Relaxed structures from a DFT study of a recoiling N atom in AlN (P63mc); wurtzite structure, bonded to 4 Al, 192-atom cell at 0 K, 20° from pointing at a bonded neighbour, on a line that passes 0.7 Å from the Al atom 1.8 Å ahead

They can include metastable forms, forms that only their symmetry keeps from distorting, and reference structures, such as a clean host or a free molecule. Many lattices were held, and may come from another functional. Learned potentials proposed many of the starting structures, and made any amorphous part.

A supercell after a recoil (96 Al and 96 N atoms), relaxed in r2SCAN:
192
Lattice="4.6548 8.0624 -9.9511 -4.6548 -8.0624 -9.9511 -4.6548 13.4373 0" pbc="T T T"
N -0.025 1.901 -17.976
N -3.12 7.252 -17.972
N -4.682 9.947 -17.982
N -3.14 12.64 -17.996
N -1.374 4.683 -17.833
Al -1.596 0.979 -17.379
Al -3.133 9.051 -17.396
Al -4.686 11.737 -17.396
Al -3.137 14.418 -17.394
Al 0.001 3.64 -17.302
Al -1.551 6.431 -17.324
N -3.116 3.689 -15.581
N -1.566 0.99 -15.486
N -4.682 6.378 -15.484
N -6.236 9.055 -15.49
N -3.132 9.059 -15.496
N -0.039 9.051 -15.521
N -4.687 11.742 -15.498
N -1.597 11.733 -15.527
N -3.128 14.424 -15.5
N 0.012 3.665 -15.447
N -1.575 6.4 -15.45
Al -3.134 1.914 -14.958
Al -4.664 4.563 -14.955
Al -1.582 -0.799 -14.906
Al -0.02 1.868 -14.881
Al -1.593 4.577 -14.943
Al 1.537 4.58 -14.874
Al -6.235 7.26 -14.905
Al -3.139 7.273 -14.888
Al -0.03 7.279 -14.879
Al -4.681 9.953 -14.909
Al -1.579 9.953 -14.903
Al -3.133 12.63 -14.907
Al -1.583 15.319 -14.904
N 1.515 9.901 -13.096
N -0.08 12.658 -13.099
N -3.13 -3.484 -13
N -4.683 -0.801 -13.008
N -1.582 -0.796 -13.005
N -3.131 1.895 -13.036
N -0.024 1.886 -12.995
N -4.683 4.572 -13.032
N -1.578 4.572 -13.03
N 1.533 4.58 -12.993
N -6.242 7.262 -13.003
N -3.136 7.267 -12.995
N -0.023 7.259 -12.998
N -4.679 9.954 -13.009
N -1.573 9.953 -13.004
N -3.14 12.639 -13.014
N -1.582 15.329 -13.011
Al -3.132 -1.685 -12.435
Al -4.68 1.003 -12.441
Al -1.587 1.001 -12.43
Al -6.235 3.683 -12.434
Al -3.131 3.683 -12.44
Al -0.031 3.684 -12.424
Al -7.799 6.37 -12.418
Al -4.685 6.359 -12.429
Al -1.58 6.36 -12.425
Al 1.523 6.371 -12.399
Al -6.222 9.051 -12.439
Al -3.123 9.058 -12.413
Al -0.022 9.053 -12.389
Al -4.682 11.746 -12.42
Al -1.583 11.748 -12.399
Al -3.128 14.425 -12.412
Al -0.031 14.41 -12.425
Al -1.576 17.112 -12.406
N 1.036 11.464 -10.854
N -4.596 -4.357 -10.512
N -3.122 -1.68 -10.509
N -6.177 -1.636 -10.526
N -4.67 1.027 -10.538
N -1.581 1.002 -10.524
N -6.243 3.686 -10.531
N -3.134 3.686 -10.535
N -0.028 3.684 -10.524
N -1.594 6.344 -10.527
N -7.803 6.377 -10.519
N -4.692 6.363 -10.526
N 1.525 6.358 -10.508
N -3.135 9.049 -10.518
N -0.064 8.978 -10.497
N -6.199 9.051 -10.521
N 3.062 9.073 -10.526
N -4.705 11.745 -10.522
N -1.666 11.746 -10.505
N -3.133 14.434 -10.516
N -0.017 14.407 -10.527
N -1.575 17.106 -10.514
N -0.037 19.803 -10.521
Al -3.06 -3.473 -10.03
Al -4.705 -6.155 -9.927
Al -1.57 -0.781 -9.938
Al -4.659 -0.736 -9.939
Al -6.242 1.892 -9.949
Al -3.125 1.91 -9.941
Al -0.023 1.897 -9.938
Al -7.797 4.579 -9.942
Al -4.688 4.574 -9.943
Al -1.584 4.569 -9.936
Al 1.529 4.569 -9.928
Al -0.046 7.228 -9.916
Al -6.241 7.252 -9.945
Al -3.132 7.257 -9.943
Al 3.068 7.273 -9.93
Al -1.576 9.95 -9.932
Al 1.489 9.939 -9.895
Al -4.658 9.96 -9.936
Al -3.161 12.644 -9.916
Al -0.057 12.614 -9.901
Al -1.568 15.311 -9.928
Al 1.533 15.298 -9.923
Al -0.028 18.007 -9.929
Al -5.969 -3.325 -9.774
N 1.845 11.907 -9.668
N -6.239 1.886 -8.052
N -4.658 -0.767 -8.041
N -1.585 -0.804 -8.04
N -3.127 1.899 -8.04
N -0.026 1.892 -8.04
N -4.693 4.577 -8.041
N -1.585 4.569 -8.036
N 1.524 4.573 -8.029
N -0.045 7.234 -8.017
N -6.253 7.274 -8.046
N -3.14 7.26 -8.042
N 3.079 7.256 -8.032
N -1.597 9.945 -8.025
N 1.496 9.86 -7.981
N -4.698 9.956 -8.035
N -3.164 12.642 -8.019
N -0.115 12.658 -7.987
N -1.581 15.332 -8.03
Al 1.557 11.759 -7.691
Al -4.683 1.021 -7.453
Al -1.573 1.003 -7.455
Al -6.248 3.675 -7.462
Al -3.134 3.687 -7.451
Al -4.686 6.371 -7.459
Al -3.132 -1.635 -7.426
Al -0.028 3.682 -7.446
Al -1.591 6.357 -7.442
Al 1.52 6.366 -7.443
Al -6.206 9.041 -7.434
Al -3.132 9.047 -7.444
Al -0.052 9.031 -7.425
Al -4.689 11.746 -7.431
Al -1.608 11.737 -7.424
Al -3.13 14.432 -7.441
Al -0.036 14.425 -7.43
Al -1.58 17.116 -7.441
N -3.134 -1.702 -5.553
N -1.571 0.983 -5.569
N -3.138 3.68 -5.553
N -4.692 6.382 -5.574
N -6.24 9.06 -5.554
N -0.03 3.681 -5.544
N -1.589 6.363 -5.543
N 1.522 6.367 -5.541
N -3.142 9.049 -5.546
N -0.046 9.048 -5.528
N -4.69 11.739 -5.539
N -1.597 11.735 -5.528
N -3.135 14.433 -5.541
Al -3.136 1.867 -5.003
Al -0.031 1.889 -4.956
Al -4.714 4.585 -5.009
Al -1.582 4.576 -4.963
Al 1.523 4.577 -4.957
Al -3.139 7.258 -4.956
Al -0.034 7.263 -4.956
Al -3.134 12.641 -4.95
Al -1.575 -0.795 -4.948
Al -1.589 9.947 -4.95
Al -4.678 9.952 -4.948
N -1.583 -0.8 -3.057
N -0.039 1.895 -3.055
N -1.592 4.568 -3.053
N -3.134 7.254 -3.058
N -4.685 9.946 -3.056
N -1.591 9.947 -3.053
N -3.141 12.642 -3.054
Al -3.19 3.65 -2.64
Al -1.601 1 -2.474
Al -0.035 3.684 -2.471
Al -1.581 6.365 -2.464
Al -3.135 9.044 -2.462
Al -4.688 11.74 -2.465
N -3.134 9.04 -0.566

A supercell after a recoil (96 Al and 96 N atoms), relaxed in r2SCAN:
192
Lattice="4.6548 8.0624 -9.9511 -4.6548 -8.0624 -9.9511 -4.6548 13.4373 0" pbc="T T T"
Al -1.562 4.549 -19.855
N -0.006 1.874 -17.981
N -3.137 7.242 -17.975
N -4.679 9.932 -17.98
N -3.125 12.623 -17.989
N -1.459 4.598 -17.944
Al -1.565 0.954 -17.378
Al -0.041 3.627 -17.355
Al -1.575 6.36 -17.38
Al -3.127 9.039 -17.397
Al -4.671 11.719 -17.39
Al -3.122 14.407 -17.397
N -3.134 3.681 -15.582
N -1.562 0.979 -15.484
N -0.004 3.664 -15.487
N -1.58 6.37 -15.49
N -0.036 9.037 -15.528
N -6.235 9.059 -15.486
N -3.124 9.053 -15.497
N -4.676 11.732 -15.491
N -1.574 11.734 -15.507
N -3.122 14.417 -15.503
N -4.688 6.399 -15.447
Al -3.13 1.907 -14.956
Al -4.676 4.567 -14.958
Al -1.578 -0.809 -14.907
Al -0.018 1.867 -14.898
Al -1.604 4.562 -14.949
Al 1.527 4.569 -14.898
Al -6.246 7.268 -14.886
Al -3.126 7.268 -14.89
Al -0.036 7.258 -14.906
Al -4.676 9.943 -14.905
Al -1.572 9.945 -14.912
Al -3.125 12.627 -14.909
Al -1.578 15.313 -14.91
N 1.534 9.89 -13.106
N -3.122 -3.495 -12.997
N -4.683 -0.806 -13.009
N -1.58 -0.806 -13.008
N -3.134 1.888 -13.034
N -0.026 1.884 -13.007
N -4.682 4.569 -13.032
N -1.581 4.569 -13.034
N 1.525 4.572 -13.013
N -6.241 7.26 -12.992
N -3.123 7.266 -12.997
N -0.023 7.256 -13.014
N -4.671 9.945 -13.005
N -1.568 9.954 -13.013
N -3.127 12.637 -13.014
N -0.015 12.628 -13.017
N -1.583 15.321 -13.02
Al -3.133 -1.699 -12.435
Al -4.68 0.988 -12.433
Al -1.588 0.993 -12.437
Al -6.232 3.673 -12.435
Al -3.134 3.676 -12.441
Al -0.034 3.679 -12.431
Al -7.794 6.361 -12.41
Al -4.678 6.356 -12.435
Al -1.574 6.358 -12.429
Al 1.527 6.364 -12.416
Al -6.221 9.049 -12.427
Al -3.113 9.056 -12.414
Al -0.008 9.058 -12.431
Al -4.679 11.739 -12.428
Al -1.572 11.744 -12.413
Al -3.131 14.426 -12.419
Al -0.033 14.419 -12.414
Al -1.581 17.112 -12.419
N 2.021 11.443 -10.877
N -4.592 -4.388 -10.482
N -6.245 -1.726 -10.536
N -3.133 -1.7 -10.514
N -4.683 0.977 -10.53
N -1.59 0.99 -10.533
N -6.228 3.666 -10.532
N -3.13 3.676 -10.535
N -0.035 3.682 -10.531
N -7.77 6.35 -10.516
N -4.673 6.361 -10.53
N -1.571 6.368 -10.529
N 1.522 6.364 -10.523
N -6.195 9.048 -10.511
N 3.122 8.966 -10.504
N -3.108 9.063 -10.516
N -0.01 9.075 -10.533
N -4.708 11.738 -10.53
N -1.648 11.764 -10.522
N -3.15 14.436 -10.521
N -0.093 14.48 -10.525
N -1.596 17.137 -10.527
N -0.011 19.766 -10.519
Al -3.081 -3.489 -10.012
Al -4.706 -0.816 -9.95
Al -4.676 -6.197 -9.939
Al -1.587 -0.794 -9.947
Al -6.24 1.872 -9.948
Al -3.14 1.886 -9.945
Al -0.044 1.895 -9.944
Al -7.781 4.556 -9.94
Al -4.682 4.568 -9.946
Al -1.583 4.578 -9.941
Al 1.51 4.585 -9.935
Al -6.225 7.246 -9.944
Al 3.095 7.217 -9.917
Al -3.122 7.265 -9.947
Al -0.02 7.279 -9.94
Al 1.565 9.932 -9.908
Al -4.653 9.955 -9.937
Al -1.551 9.976 -9.924
Al -3.186 12.646 -9.927
Al 1.507 15.283 -9.926
Al -1.621 15.37 -9.922
Al -0.022 17.987 -9.928
Al -0.278 12.784 -9.77
N 1.252 11.934 -9.678
N -4.681 -0.81 -8.052
N -0.037 1.884 -8.05
N -1.595 -0.816 -8.049
N -6.237 1.876 -8.048
N -3.135 1.883 -8.045
N -4.685 4.572 -8.045
N -1.583 4.572 -8.042
N 1.516 4.581 -8.04
N 3.092 7.226 -8.019
N -6.237 7.264 -8.043
N -3.135 7.263 -8.048
N -0.031 7.259 -8.043
N 1.555 9.86 -7.993
N -4.688 9.952 -8.037
N -1.579 9.96 -8.024
N -3.176 12.64 -8.028
N -1.609 15.355 -8.024
N -0.185 12.725 -7.873
Al 1.489 11.753 -7.683
Al -4.689 0.988 -7.464
Al -1.579 0.991 -7.462
Al -6.231 3.666 -7.454
Al -3.133 3.677 -7.458
Al -0.026 3.674 -7.46
Al -4.674 6.36 -7.454
Al -1.578 6.37 -7.463
Al -3.141 -1.662 -7.442
Al 1.519 6.367 -7.444
Al -6.201 9.033 -7.442
Al -3.12 9.047 -7.446
Al -0.02 9.048 -7.435
Al -4.7 11.74 -7.435
Al -1.642 11.739 -7.378
Al -3.143 14.432 -7.437
Al -0.062 14.48 -7.377
Al -1.592 17.132 -7.434
N -3.134 -1.712 -5.566
N -1.567 0.972 -5.577
N -3.127 3.671 -5.559
N -0.012 3.666 -5.572
N -4.683 6.362 -5.559
N -1.579 6.376 -5.574
N -3.138 9.043 -5.551
N -6.239 9.052 -5.562
N 1.52 6.362 -5.543
N -0.037 9.049 -5.539
N -4.692 11.732 -5.545
N -1.614 11.724 -5.498
N -3.136 14.426 -5.536
Al -1.577 -0.805 -4.953
Al -3.127 1.855 -5.013
Al -0.034 1.885 -4.952
Al -4.683 4.571 -4.971
Al -1.554 4.582 -5.015
Al 1.521 4.572 -4.952
Al -3.13 7.252 -4.961
Al -0.03 7.262 -4.959
Al -4.677 9.945 -4.954
Al -1.586 9.936 -4.943
Al -3.146 12.636 -4.935
N -1.528 4.59 -3.154
N -1.577 -0.817 -3.066
N -3.135 7.245 -3.064
N -4.683 9.934 -3.062
N -0.037 1.886 -3.048
N -1.587 9.934 -3.049
N -3.141 12.634 -3.045
Al -3.078 3.643 -2.656
Al -0.034 3.678 -2.452
Al -1.581 6.342 -2.484
Al -3.133 9.033 -2.463
Al -4.685 11.726 -2.462
Al -1.587 0.977 -2.448
N -3.132 9.022 -0.567
